Relaxed structures: P3121 BeF2(10-10) on R-3c InBO3(10-14)

3 cells of BeF2(10-10) on 2 of InBO3(10-14), with [1-210] along [1-210]; the film is strained by +4.9% and −0.6% in the plane and −0.7% along its normal. The learned potential PET-MAD placed the film on the substrate, for up to three pairs of terminations. DFT then relaxed up to 6 Å on each side of the interface, with the rest of the substrate held and the rest of the film rigid, and the same atoms of each slab alone.

The interface (28 B, 45 Be, 90 F, 28 In and 84 O atoms), relaxed in r2SCAN+rVV10:
275
Lattice="4.8395 0 0 0 15.195 0 0 0 53.76" pbc="T T F"
O 3.188 1.444 7.414
O 1.648 5.245 7.414
O 3.188 9.042 7.414
O 1.648 12.843 7.414
B 2.482 2.333 8.135
O 1.082 2.351 8.109
B 2.356 6.133 8.135
O 3.754 6.149 8.108
O 1.082 9.948 8.109
B 2.482 9.931 8.135
B 2.356 13.73 8.135
O 3.754 13.747 8.108
In 4.783 0.48 8.3
In 0.053 4.28 8.299
In 4.783 8.078 8.3
In 0.053 11.877 8.299
O 3.124 3.273 8.971
O 1.713 7.07 8.975
O 3.124 10.871 8.971
O 1.713 14.668 8.975
O 4.143 0.775 10.316
O 0.694 4.572 10.316
O 4.143 8.372 10.316
O 0.694 12.169 10.316
O 1.375 1.676 11.046
In 2.441 3.561 11.048
O 3.464 5.474 11.047
In 2.396 7.36 11.047
O 1.375 9.274 11.046
In 2.442 11.159 11.048
O 3.464 13.071 11.047
In 2.396 14.957 11.047
B 0.001 1.67 11.089
B 4.838 5.469 11.088
B 0.001 9.268 11.089
B 4.838 13.066 11.088
O 4.157 2.56 11.878
O 0.68 6.361 11.876
O 4.157 10.157 11.878
O 0.68 13.958 11.876
O 3.109 0.087 13.091
O 1.731 3.886 13.091
O 3.109 7.685 13.091
O 1.731 11.483 13.091
O 1.042 0.965 13.9
B 2.42 0.965 13.9
In 0 2.864 13.9
B 2.42 4.764 13.9
O 3.798 4.764 13.9
In 0 6.663 13.9
O 1.042 8.562 13.9
B 2.42 8.562 13.9
In 0 10.462 13.9
B 2.42 12.361 13.9
O 3.798 12.361 13.9
In 0 14.261 13.9
O 3.109 1.843 14.708
O 1.731 5.641 14.708
O 3.109 9.44 14.708
O 1.731 13.239 14.708
O 0.689 3.17 15.931
O 4.151 6.969 15.931
O 0.689 10.767 15.931
O 4.151 14.566 15.931
B 0 0.249 16.739
O 1.378 0.249 16.739
In 2.42 2.148 16.739
B 0 4.048 16.739
O 3.462 4.048 16.739
In 2.42 5.947 16.739
B 0 7.846 16.739
O 1.378 7.846 16.739
In 2.42 9.746 16.739
B 0 11.645 16.739
O 3.462 11.645 16.739
In 2.42 13.544 16.739
O 4.151 1.127 17.548
O 0.689 4.925 17.548
O 4.151 8.724 17.548
O 0.689 12.523 17.548
O 1.731 2.454 18.77
O 3.109 6.253 18.77
O 1.731 10.051 18.77
O 3.109 13.85 18.77
In 0 1.432 19.579
B 2.42 3.332 19.579
O 3.798 3.332 19.579
In 0 5.231 19.579
O 1.042 7.13 19.579
B 2.42 7.13 19.579
In 0 9.03 19.579
B 2.42 10.929 19.579
O 3.798 10.929 19.579
In 0 12.828 19.579
O 1.042 14.728 19.579
B 2.42 14.728 19.579
O 3.109 0.41 20.387
O 1.731 4.209 20.387
O 3.109 8.008 20.387
O 1.731 11.807 20.387
O 0.701 1.744 21.638
O 4.162 5.467 21.612
O 0.651 9.329 21.601
O 4.122 13.197 21.583
In 2.438 0.708 22.425
O 1.366 6.386 22.416
B 4.83 6.377 22.399
In 2.383 8.325 22.388
O 3.415 10.2 22.374
B 4.799 10.236 22.399
In 2.374 12.097 22.413
O 1.369 14.044 22.401
B 4.837 14.028 22.397
B 0.02 2.605 22.463
O 3.483 2.62 22.487
In 2.434 4.524 22.456
O 4.111 7.245 23.176
O 0.609 11.14 23.173
O 4.18 14.928 23.236
O 0.741 3.45 23.293
O 3.155 12.515 24.297
O 1.689 8.537 24.4
O 1.913 0.93 24.587
O 3.141 4.867 24.557
B 2.349 9.546 25.112
In 4.792 7.611 25.162
O 3.741 9.449 25.16
In 0.146 15.13 25.172
In 0.094 3.803 25.297
O 1.06 5.738 25.306
B 2.437 5.77 25.335
O 1.059 13.238 25.294
B 2.559 1.844 25.404
O 3.934 1.889 25.357
In 4.676 11.383 25.402
B 2.387 12.822 25.402
O 1.731 10.565 25.689
O 3.053 6.73 26.124
O 1.826 2.654 26.246
O 3.113 12.754 26.551
F 4.328 4.641 27.122
F 1.013 8.137 27.23
F 4.595 15.168 27.206
F 4.604 10.529 27.438
Be 2.455 7.322 27.519
Be 1.8 2.499 27.879
Be 2.498 12.659 28.002
F 1.018 13.193 28.028
F 3.502 8.315 28.118
Be 4.818 9.204 28.091
F 0.283 2.662 28.21
Be 4.76 14.191 28.435
Be 4.246 3.912 28.463
F 2.062 6.218 28.548
F 2.18 1.138 28.551
F 2.741 3.521 28.628
F 2.372 11.267 28.709
F 3.417 13.575 28.86
F 0.678 9.478 29.432
F 0.122 4.758 29.545
F 0.412 14.959 29.68
Be 1.534 0.771 29.95
Be 1.293 5.759 29.854
Be 1.506 10.75 29.866
F 0.61 7.017 30.411
F 0.571 11.877 30.371
F 0.875 2.042 30.549
F 2.266 5.177 30.925
F 2.525 0.204 30.984
F 2.426 10.308 31.033
F 3.547 3.084 31.547
F 3.482 8.093 31.563
F 3.58 13.179 31.552
Be 0.132 12.54 31.699
Be 0.134 2.507 31.82
Be 0.076 7.542 31.761
Be 2.571 14.238 32.032
Be 2.483 4.117 32.067
Be 2.49 9.173 32.081
F 1.168 13.598 32.171
F 1.065 8.601 32.305
F 1.083 3.558 32.436
F 0.022 1.283 32.746
F 0.022 6.348 32.746
F 0.022 11.413 32.746
F 3.04 4.668 33.407
F 3.04 9.734 33.407
F 3.04 14.799 33.407
Be 3.96 0.757 33.884
Be 3.96 5.822 33.884
Be 3.96 10.887 33.884
F 3.045 1.915 34.364
F 3.045 6.98 34.364
F 3.045 12.045 34.364
F 0.018 0.224 35.023
F 0.018 5.289 35.023
F 0.018 10.354 35.023
F 1.064 3.04 35.508
F 1.064 8.105 35.508
F 1.064 13.17 35.508
Be 2.492 2.46 35.7
Be 2.492 7.525 35.7
Be 2.492 12.59 35.7
Be 0.07 4.116 36.038
Be 0.07 9.181 36.038
Be 0.07 14.246 36.038
F 3.483 3.535 36.235
F 3.483 8.601 36.235
F 3.483 13.665 36.235
F 2.442 1.283 36.712
F 2.442 6.348 36.712
F 2.442 11.413 36.712
F 0.62 4.668 37.372
F 0.62 9.734 37.372
F 0.62 14.799 37.372
Be 1.541 0.757 37.85
Be 1.541 5.822 37.85
Be 1.541 10.887 37.85
F 0.626 1.915 38.329
F 0.626 6.98 38.329
F 0.626 12.045 38.329
F 2.438 0.224 38.989
F 2.438 5.289 38.989
F 2.438 10.354 38.989
F 3.484 3.04 39.473
F 3.484 8.105 39.473
F 3.484 13.17 39.473
Be 0.073 2.46 39.666
Be 0.073 7.525 39.666
Be 0.073 12.59 39.666
Be 2.49 4.116 40.004
Be 2.49 9.181 40.004
Be 2.49 14.246 40.004
F 1.063 3.535 40.201
F 1.063 8.601 40.201
F 1.063 13.665 40.201
F 0.022 1.283 40.677
F 0.022 6.348 40.677
F 0.022 11.413 40.677
F 3.036 4.675 41.343
F 3.036 9.74 41.343
F 3.036 14.805 41.343
Be 3.952 0.767 41.815
Be 3.952 5.832 41.815
Be 3.952 10.897 41.815
F 3.051 1.932 42.306
F 3.051 6.997 42.306
F 3.051 12.062 42.306
F 0.012 0.261 42.967
F 0.012 5.325 42.967
F 0.012 10.39 42.967
F 1.152 3.142 43.47
F 1.152 8.207 43.47
F 1.152 13.272 43.47
Be 2.555 2.508 43.65
Be 2.555 7.573 43.65
Be 2.555 12.638 43.65
Be 0.116 4.162 44.003
Be 0.116 9.227 44.003
Be 0.116 14.292 44.003
F 3.572 3.524 44.189
F 3.572 8.589 44.189
F 3.572 13.654 44.189
F 2.414 1.324 44.661
F 2.414 6.389 44.661
F 2.414 11.454 44.661
F 0.579 4.822 45.329
F 0.579 9.887 45.329
F 0.579 14.952 45.329
Be 1.205 1.103 45.56
Be 1.205 6.168 45.56
Be 1.205 11.233 45.56
F 0.657 2.143 46.328
F 0.657 7.208 46.328
F 0.657 12.273 46.328

The strained slab of P3121 BeF2(10-10) alone (45 Be and 90 F atoms), relaxed in r2SCAN+rVV10:
135
Lattice="4.8395 0 0 0 15.195 0 0 0 33.6" pbc="T T F"
F 1.004 10.03 7.025
F 0.217 0.616 7.412
F 4.248 5.739 7.444
F 2.296 7.815 7.463
F 1.181 3.554 7.604
F 1.371 13.442 7.582
Be 1.157 8.902 7.905
Be 3.513 7.093 8.068
Be 0.316 14.547 8.095
Be 0.011 4.539 8.185
F 4.692 8.031 8.244
Be 2.575 12.902 8.243
F 3.804 13.717 8.214
Be 2.324 2.853 8.281
F 3.626 3.566 8.429
F 2.297 1.586 9.057
F 2.567 11.754 9.174
F 2.875 6.464 9.378
F 1.495 9.458 9.403
F 0.744 4.947 9.491
F 0.837 14.745 9.603
Be 1.737 10.779 10.102
Be 1.518 0.788 10.191
Be 1.69 5.981 10.223
F 0.53 11.662 10.602
F 0.522 1.859 10.697
F 0.735 7.058 10.739
F 2.466 0.289 11.32
F 2.369 5.254 11.4
F 2.542 10.436 11.392
F 3.774 13.334 11.726
F 3.471 3.047 11.843
F 3.537 8.139 11.84
Be 0.204 12.449 11.907
Be 0.043 2.446 12.043
Be 0.121 7.558 12.058
F 1.35 13.424 12.331
Be 2.652 14.248 12.288
Be 2.467 4.101 12.4
Be 2.535 9.216 12.352
F 1.055 3.49 12.575
F 1.105 8.642 12.578
F 0.009 1.286 13.051
F 0.009 6.351 13.051
F 0.009 11.416 13.051
F 3.026 4.671 13.712
F 3.026 9.736 13.712
F 3.026 14.802 13.712
Be 3.947 0.76 14.189
Be 3.947 5.825 14.189
Be 3.947 10.89 14.189
F 3.032 1.918 14.669
F 3.032 6.983 14.669
F 3.032 12.048 14.669
F 0.005 0.227 15.328
F 0.005 5.292 15.328
F 0.005 10.357 15.328
F 1.051 3.043 15.813
F 1.051 8.108 15.813
F 1.051 13.173 15.813
Be 2.479 2.463 16.005
Be 2.479 7.528 16.005
Be 2.479 12.593 16.005
Be 0.057 4.119 16.344
Be 0.057 9.184 16.344
Be 0.057 14.249 16.344
F 3.47 3.539 16.54
F 3.47 8.604 16.54
F 3.47 13.668 16.54
F 2.429 1.286 17.017
F 2.429 6.351 17.017
F 2.429 11.416 17.017
F 0.607 4.671 17.677
F 0.607 9.736 17.677
F 0.607 14.802 17.677
Be 1.527 0.76 18.155
Be 1.527 5.825 18.155
Be 1.527 10.89 18.155
F 0.612 1.918 18.634
F 0.612 6.983 18.634
F 0.612 12.048 18.634
F 2.424 0.227 19.294
F 2.424 5.292 19.294
F 2.424 10.357 19.294
F 3.471 3.043 19.778
F 3.471 8.108 19.778
F 3.471 13.173 19.778
Be 0.059 2.463 19.971
Be 0.059 7.528 19.971
Be 0.059 12.593 19.971
Be 2.477 4.119 20.309
Be 2.477 9.184 20.309
Be 2.477 14.249 20.309
F 1.05 3.539 20.506
F 1.05 8.604 20.506
F 1.05 13.668 20.506
F 0.009 1.286 20.982
F 0.009 6.351 20.982
F 0.009 11.416 20.982
F 3.023 4.678 21.648
F 3.023 9.743 21.648
F 3.023 14.808 21.648
Be 3.938 0.77 22.12
Be 3.938 5.835 22.12
Be 3.938 10.9 22.12
F 3.038 1.935 22.611
F 3.038 7 22.611
F 3.038 12.065 22.611
F 4.838 0.264 23.273
F 4.838 5.329 23.273
F 4.838 10.394 23.273
F 1.139 3.145 23.775
F 1.139 8.21 23.775
F 1.139 13.275 23.775
Be 2.542 2.511 23.955
Be 2.542 7.576 23.955
Be 2.542 12.641 23.955
Be 0.103 4.165 24.308
Be 0.103 9.23 24.308
Be 0.103 14.295 24.308
F 3.559 3.527 24.494
F 3.559 8.592 24.494
F 3.559 13.657 24.494
F 2.401 1.327 24.966
F 2.401 6.392 24.966
F 2.401 11.457 24.966
F 0.566 4.825 25.634
F 0.566 9.89 25.634
F 0.566 14.955 25.634
Be 1.192 1.106 25.865
Be 1.192 6.171 25.865
Be 1.192 11.236 25.865
F 0.644 2.146 26.634
F 0.644 7.211 26.634
F 0.644 12.276 26.634

The interface (28 B, 45 Be, 90 F, 28 In and 84 O atoms), relaxed in r2SCAN+rVV10:
275
Lattice="4.8395 0 0 0 15.195 0 0 0 51.84" pbc="T T F"
O 3.188 1.444 6.568
O 1.648 5.245 6.567
O 3.188 9.042 6.568
O 1.648 12.843 6.567
B 2.482 2.333 7.288
O 1.082 2.351 7.262
B 2.356 6.133 7.288
O 3.754 6.149 7.261
O 1.082 9.948 7.262
B 2.482 9.931 7.288
B 2.356 13.73 7.288
O 3.754 13.747 7.261
In 4.783 0.48 7.453
In 0.053 4.28 7.452
In 4.783 8.078 7.453
In 0.053 11.877 7.452
O 3.124 3.273 8.125
O 1.713 7.07 8.128
O 3.124 10.871 8.125
O 1.713 14.668 8.128
O 4.143 0.775 9.47
O 0.694 4.572 9.469
O 4.143 8.372 9.47
O 0.694 12.169 9.469
B 0.001 1.67 10.242
O 1.375 1.676 10.2
In 2.441 3.561 10.201
O 3.464 5.474 10.2
B 4.838 5.469 10.241
In 2.396 7.36 10.201
B 0.001 9.268 10.242
O 1.375 9.274 10.2
In 2.442 11.159 10.201
O 3.464 13.071 10.2
B 4.838 13.066 10.241
In 2.396 14.957 10.201
O 4.157 2.56 11.031
O 0.68 6.361 11.029
O 4.157 10.157 11.031
O 0.68 13.958 11.029
O 3.109 0.087 12.245
O 1.731 3.886 12.245
O 3.109 7.685 12.245
O 1.731 11.483 12.245
O 1.042 0.965 13.053
B 2.42 0.965 13.053
In 0 2.864 13.053
B 2.42 4.764 13.053
O 3.798 4.764 13.053
In 0 6.663 13.053
O 1.042 8.562 13.053
B 2.42 8.562 13.053
In 0 10.462 13.053
B 2.42 12.361 13.053
O 3.798 12.361 13.053
In 0 14.261 13.053
O 3.109 1.843 13.862
O 1.731 5.641 13.862
O 3.109 9.44 13.862
O 1.731 13.239 13.862
O 0.689 3.17 15.084
O 4.151 6.969 15.084
O 0.689 10.767 15.084
O 4.151 14.566 15.084
B 0 0.249 15.893
O 1.378 0.249 15.893
In 2.42 2.148 15.893
B 0 4.048 15.893
O 3.462 4.048 15.893
In 2.42 5.947 15.893
B 0 7.846 15.893
O 1.378 7.846 15.893
In 2.42 9.746 15.893
B 0 11.645 15.893
O 3.462 11.645 15.893
In 2.42 13.544 15.893
O 4.151 1.127 16.701
O 0.689 4.925 16.701
O 4.151 8.724 16.701
O 0.689 12.523 16.701
O 1.731 2.454 17.924
O 3.109 6.253 17.924
O 1.731 10.051 17.924
O 3.109 13.85 17.924
In 0 1.432 18.732
B 2.42 3.332 18.732
O 3.798 3.332 18.732
In 0 5.231 18.732
O 1.042 7.13 18.732
B 2.42 7.13 18.732
In 0 9.03 18.732
B 2.42 10.929 18.732
O 3.798 10.929 18.732
In 0 12.828 18.732
O 1.042 14.728 18.732
B 2.42 14.728 18.732
O 3.109 0.41 19.541
O 1.731 4.209 19.541
O 3.109 8.008 19.541
O 1.731 11.807 19.541
O 4.157 5.523 20.737
O 0.694 9.367 20.748
O 0.674 1.704 20.771
O 4.146 13.143 20.787
B 0.012 6.425 21.512
O 1.387 6.414 21.505
In 2.419 8.316 21.541
In 2.401 0.726 21.618
O 3.462 2.603 21.604
B 4.839 2.603 21.563
In 2.431 4.53 21.563
O 3.462 10.233 21.559
B 4.839 10.23 21.563
In 2.416 12.118 21.595
O 1.366 14.021 21.614
B 4.829 14.01 21.606
O 0.702 3.494 22.334
O 4.179 7.33 22.287
O 0.685 11.099 22.385
O 4.125 14.874 22.427
O 3.164 4.88 23.556
O 1.747 8.57 23.553
O 1.726 1.057 23.703
O 3.084 12.4 23.691
In 4.831 3.866 24.322
O 1.115 5.763 24.334
In 0.013 7.555 24.34
O 3.836 9.458 24.33
B 2.499 5.813 24.375
B 2.464 9.421 24.359
In 4.832 11.348 24.428
O 0.973 13.25 24.433
B 2.418 1.977 24.484
B 2.357 13.242 24.507
In 4.74 15.182 24.456
O 3.802 1.913 24.551
O 1.786 2.999 25.141
O 3.161 6.701 25.126
O 1.766 10.271 25.169
O 2.985 14.079 25.405
F 0.854 0.178 26.296
F 0.122 4.327 26.39
Be 1.508 3.659 26.628
Be 1.204 9.947 26.624
F 4.8 10.863 26.576
Be 1.979 14.377 26.702
F 0.707 8.398 26.762
F 1.185 13.103 27.218
F 2.485 4.652 27.344
F 1.239 2.448 27.498
F 2.283 10.127 27.711
F 4.061 6.695 27.906
F 2.741 14.967 27.89
Be 0.443 7.592 28.157
Be 2.886 5.779 28.368
F 3.742 12.172 28.397
F 1.653 6.722 28.539
Be 0.38 12.699 28.513
F 3.757 1.895 28.553
Be 0.403 2.282 28.767
Be 2.695 11.109 28.859
Be 2.717 0.827 29.032
F 0.212 8.651 29.287
F 1.321 11.721 29.273
F 0.246 13.966 29.373
F 1.281 1.24 29.473
F 0.41 3.633 29.5
F 3.326 5.204 29.775
F 3.311 10.324 30.04
F 3.252 0.218 30.324
Be 4.237 4.175 30.527
Be 4.25 9.189 30.529
Be 4.23 14.279 30.61
F 3.358 8.029 31.043
F 3.389 13.054 31.045
F 3.324 3.03 31.052
F 0.307 4.669 31.702
F 0.307 9.734 31.702
F 0.307 14.799 31.702
F 1.354 1.853 32.186
F 1.354 6.918 32.186
F 1.354 11.983 32.186
Be 2.782 2.433 32.379
Be 2.782 7.498 32.379
Be 2.782 12.563 32.379
Be 0.36 0.777 32.717
Be 0.36 5.842 32.717
Be 0.36 10.907 32.717
F 3.773 1.358 32.914
F 3.773 6.423 32.914
F 3.773 11.488 32.914
F 2.732 3.61 33.39
F 2.732 8.675 33.39
F 2.732 13.74 33.39
F 0.909 0.225 34.051
F 0.909 5.29 34.051
F 0.909 10.355 34.051
Be 1.83 4.136 34.529
Be 1.83 9.201 34.529
Be 1.83 14.266 34.529
F 0.915 2.978 35.008
F 0.915 8.043 35.008
F 0.915 13.108 35.008
F 2.727 4.669 35.668
F 2.727 9.734 35.668
F 2.727 14.799 35.668
F 3.774 1.853 36.152
F 3.774 6.918 36.152
F 3.774 11.983 36.152
Be 0.362 2.433 36.345
Be 0.362 7.498 36.345
Be 0.362 12.563 36.345
Be 2.78 0.777 36.683
Be 2.78 5.842 36.683
Be 2.78 10.907 36.683
F 1.353 1.358 36.879
F 1.353 6.423 36.879
F 1.353 11.488 36.879
F 0.312 3.61 37.356
F 0.312 8.675 37.356
F 0.312 13.74 37.356
F 3.329 0.225 38.017
F 3.329 5.29 38.017
F 3.329 10.355 38.017
Be 4.25 4.136 38.495
Be 4.25 9.201 38.495
Be 4.25 14.266 38.495
F 3.335 2.978 38.974
F 3.335 8.043 38.974
F 3.335 13.108 38.974
F 0.307 4.669 39.633
F 0.307 9.734 39.633
F 0.307 14.799 39.633
F 1.354 1.853 40.118
F 1.354 6.918 40.118
F 1.354 11.983 40.118
Be 2.782 2.449 40.313
Be 2.782 7.514 40.313
Be 2.782 12.579 40.313
Be 0.359 0.775 40.65
Be 0.359 5.84 40.65
Be 0.359 10.905 40.65
F 3.781 1.386 40.867
F 3.781 6.451 40.867
F 3.781 11.516 40.867
F 2.726 3.646 41.303
F 2.726 8.711 41.303
F 2.726 13.776 41.303
F 0.859 0.176 41.984
F 0.859 5.241 41.984
F 0.859 10.306 41.984
Be 1.82 4.133 42.463
Be 1.82 9.198 42.463
Be 1.82 14.263 42.463
F 1.103 2.9 43.012
F 1.103 7.965 43.012
F 1.103 13.03 43.012
F 2.752 4.773 43.552
F 2.752 9.838 43.552
F 2.752 14.903 43.552
Be 3.02 0.908 44.39
F 4.373 1.475 44.37
Be 3.02 5.973 44.39
F 4.373 6.54 44.37
Be 3.02 11.038 44.39
F 4.373 11.605 44.37
Be 0.681 2.571 44.517
Be 0.681 7.636 44.517
Be 0.681 12.701 44.517
F 1.935 1.681 45.03
F 1.935 6.746 45.03
F 1.935 11.811 45.03
F 0.331 3.759 45.251
F 0.331 8.823 45.251
F 0.331 13.889 45.251

The strained slab of P3121 BeF2(10-10) alone (45 Be and 90 F atoms), relaxed in r2SCAN+rVV10:
135
Lattice="4.8395 0 0 0 15.195 0 0 0 33.6" pbc="T T F"
F 0.849 0.471 7.279
F 0.85 5.535 7.277
F 0.848 10.601 7.279
Be 1.465 4.491 7.981
Be 1.464 9.557 7.982
Be 1.465 14.622 7.981
F 0.882 3.123 8.203
F 0.882 8.188 8.203
F 0.882 13.254 8.202
F 2.683 4.714 8.869
F 2.683 9.78 8.869
F 2.683 14.845 8.869
F 3.836 1.854 9.359
F 3.836 6.918 9.358
F 3.837 11.984 9.358
Be 0.392 2.478 9.518
Be 0.392 7.543 9.519
Be 0.392 12.608 9.518
Be 2.824 0.828 9.885
Be 2.824 5.893 9.885
Be 2.825 10.958 9.885
F 1.418 1.455 10.071
F 1.418 6.52 10.071
F 1.419 11.585 10.071
F 0.287 3.655 10.55
F 0.288 8.72 10.55
F 0.287 13.785 10.55
F 3.322 0.246 11.229
F 3.322 5.312 11.229
F 3.323 10.377 11.229
Be 4.232 4.151 11.707
Be 4.232 9.216 11.707
Be 4.232 14.28 11.708
F 3.328 2.986 12.19
F 3.328 8.051 12.19
F 3.328 13.116 12.19
F 0.298 4.67 12.849
F 0.298 9.735 12.849
F 0.298 14.8 12.849
F 1.344 1.853 13.333
F 1.344 6.918 13.333
F 1.344 11.983 13.333
Be 2.773 2.434 13.526
Be 2.773 7.499 13.526
Be 2.773 12.564 13.526
Be 0.35 0.778 13.864
Be 0.35 5.843 13.864
Be 0.35 10.908 13.864
F 3.763 1.358 14.061
F 3.763 6.423 14.061
F 3.763 11.488 14.061
F 2.722 3.61 14.537
F 2.722 8.675 14.537
F 2.722 13.74 14.537
F 0.9 0.225 15.198
F 0.9 5.29 15.198
F 0.9 10.355 15.198
Be 1.821 4.136 15.676
Be 1.821 9.201 15.676
Be 1.821 14.267 15.676
F 0.906 2.979 16.155
F 0.906 8.044 16.155
F 0.906 13.109 16.155
F 2.718 4.67 16.815
F 2.718 9.735 16.815
F 2.718 14.8 16.815
F 3.764 1.853 17.299
F 3.764 6.918 17.299
F 3.764 11.983 17.299
Be 0.353 2.434 17.492
Be 0.353 7.499 17.492
Be 0.353 12.564 17.492
Be 2.77 0.778 17.83
Be 2.77 5.843 17.83
Be 2.77 10.908 17.83
F 1.344 1.358 18.026
F 1.344 6.423 18.026
F 1.344 11.488 18.026
F 0.302 3.61 18.503
F 0.302 8.675 18.503
F 0.302 13.74 18.503
F 3.32 0.225 19.164
F 3.32 5.29 19.164
F 3.32 10.355 19.164
Be 4.24 4.136 19.642
Be 4.24 9.201 19.642
Be 4.24 14.267 19.642
F 3.325 2.979 20.121
F 3.325 8.044 20.121
F 3.325 13.109 20.121
F 0.298 4.67 20.78
F 0.298 9.735 20.78
F 0.298 14.8 20.78
F 1.344 1.853 21.265
F 1.344 6.918 21.265
F 1.344 11.983 21.265
Be 2.772 2.45 21.46
Be 2.772 7.515 21.46
Be 2.772 12.58 21.46
Be 0.349 0.776 21.797
Be 0.349 5.841 21.797
Be 0.349 10.906 21.797
F 3.772 1.386 22.014
F 3.772 6.451 22.014
F 3.772 11.516 22.014
F 2.717 3.646 22.45
F 2.717 8.711 22.45
F 2.717 13.776 22.45
F 0.85 0.176 23.131
F 0.85 5.241 23.131
F 0.85 10.306 23.131
Be 1.81 4.134 23.61
Be 1.81 9.198 23.61
Be 1.81 14.264 23.61
F 1.094 2.901 24.159
F 1.094 7.965 24.159
F 1.094 13.03 24.159
F 2.742 4.774 24.699
F 2.742 9.838 24.699
F 2.742 14.903 24.699
Be 3.011 0.908 25.537
F 4.363 1.476 25.517
Be 3.011 5.973 25.537
F 4.363 6.541 25.517
Be 3.011 11.038 25.537
F 4.363 11.606 25.517
Be 0.671 2.571 25.664
Be 0.671 7.637 25.664
Be 0.671 12.702 25.664
F 1.925 1.682 26.177
F 1.925 6.747 26.177
F 1.925 11.812 26.177
F 0.321 3.759 26.398
F 0.321 8.824 26.398
F 0.321 13.889 26.398
